Relaxed structures: V(110) on TiO2(100) (rutile structure)

The metal film is strained to fit the substrate, and the learned potential PET-MAD placed it. DFT then relaxed the substrate's upper half and the film's two nearest planes, with the rest of the film rigid.

The substrate's slab alone (48 O and 24 Ti atoms), relaxed in r2SCAN+rVV10:
72
Lattice="0 -8.8555 0 9.1667 -2.9518 0 0 0 27.6323" pbc="T T F"
O 1.616 -8.855 5.5
O 6.199 -8.855 5.5
O 1.616 -5.904 5.5
O 6.199 -5.904 5.5
O 1.616 -2.952 5.5
O 6.199 -2.952 5.5
Ti 6.697 -10.331 6.474
Ti 2.113 -7.379 6.474
Ti 6.697 -7.379 6.474
Ti 2.113 -4.427 6.474
Ti 6.697 -4.427 6.474
Ti 2.113 -1.476 6.474
O 3.303 -8.856 7.274
O 7.886 -8.856 7.274
O 3.303 -5.904 7.274
O 7.886 -5.904 7.274
O 3.303 -2.952 7.274
O 7.886 -2.952 7.274
O 5.506 -10.331 7.854
O 0.923 -7.38 7.854
O 5.506 -7.38 7.854
O 0.923 -4.428 7.854
O 5.506 -4.428 7.854
O 0.923 -1.476 7.854
Ti 4.449 -8.855 8.718
Ti 9.033 -8.855 8.718
Ti 4.449 -5.903 8.718
Ti 9.033 -5.903 8.718
Ti 4.449 -2.951 8.718
Ti 9.033 -2.951 8.718
O 8.27 -10.331 9.639
O 3.686 -7.38 9.639
O 8.27 -7.38 9.639
O 3.686 -4.428 9.639
O 8.27 -4.428 9.639
O 3.686 -1.476 9.639
O 1.385 -8.856 10.172
O 5.969 -8.856 10.172
O 1.385 -5.904 10.172
O 5.969 -5.904 10.172
O 1.385 -2.952 10.172
O 5.969 -2.952 10.172
Ti 6.746 -10.332 11.079
Ti 2.163 -7.38 11.079
Ti 6.746 -7.38 11.079
Ti 2.163 -4.428 11.079
Ti 6.746 -4.428 11.079
Ti 2.163 -1.476 11.079
O 3.23 -8.855 11.932
O 7.813 -8.855 11.932
O 3.23 -5.904 11.932
O 7.813 -5.904 11.932
O 3.23 -2.952 11.932
O 7.813 -2.952 11.932
O 5.61 -10.331 12.531
O 1.026 -7.38 12.531
O 5.61 -7.38 12.531
O 1.026 -4.428 12.531
O 5.61 -4.428 12.531
O 1.026 -1.476 12.531
Ti 4.413 -8.856 13.32
Ti 8.996 -8.856 13.32
Ti 4.413 -5.904 13.32
Ti 8.996 -5.904 13.32
Ti 4.413 -2.952 13.32
Ti 8.996 -2.952 13.32
O 8.492 -10.331 14.29
O 3.909 -7.38 14.29
O 8.492 -7.38 14.29
O 3.909 -4.428 14.29
O 8.492 -4.428 14.29
O 3.909 -1.476 14.29

The strained film alone (52 V atoms), relaxed in r2SCAN+rVV10:
52
Lattice="0 -8.8555 0 9.1667 -2.9518 0 0 0 27.6323" pbc="T T F"
V 8.616 -10.287 16.698
V 6.501 -8.924 16.698
V 1.565 -8.697 16.698
V 4.385 -7.562 16.698
V 7.206 -6.426 16.698
V 2.27 -6.199 16.698
V 5.09 -5.064 16.698
V 0.155 -4.837 16.698
V 7.911 -3.929 16.698
V 2.975 -3.702 16.698
V 5.796 -2.566 16.698
V 0.86 -2.339 16.698
V 3.68 -1.204 16.698
V 7.204 -10.856 18.692
V 5.088 -9.493 18.692
V 7.909 -8.358 18.692
V 2.973 -8.131 18.692
V 5.793 -6.996 18.692
V 0.858 -6.769 18.692
V 8.614 -5.86 18.692
V 3.678 -5.633 18.692
V 6.499 -4.498 18.692
V 1.563 -4.271 18.692
V 4.383 -3.136 18.692
V 2.268 -1.773 18.692
V 0.152 -0.411 18.692
V 8.613 -10.289 20.78
V 6.498 -8.927 20.78
V 1.562 -8.699 20.78
V 4.382 -7.564 20.78
V 7.203 -6.429 20.78
V 2.267 -6.202 20.78
V 5.087 -5.066 20.78
V 0.151 -4.839 20.78
V 7.908 -3.931 20.78
V 2.972 -3.704 20.78
V 5.793 -2.569 20.78
V 0.857 -2.342 20.78
V 3.677 -1.206 20.78
V 7.203 -10.857 22.885
V 5.087 -9.494 22.885
V 7.908 -8.359 22.885
V 2.972 -8.132 22.885
V 5.793 -6.997 22.885
V 0.857 -6.769 22.885
V 8.613 -5.861 22.885
V 3.677 -5.634 22.885
V 6.498 -4.499 22.885
V 1.562 -4.272 22.885
V 4.382 -3.136 22.885
V 2.267 -1.774 22.885
V 0.151 -0.412 22.885
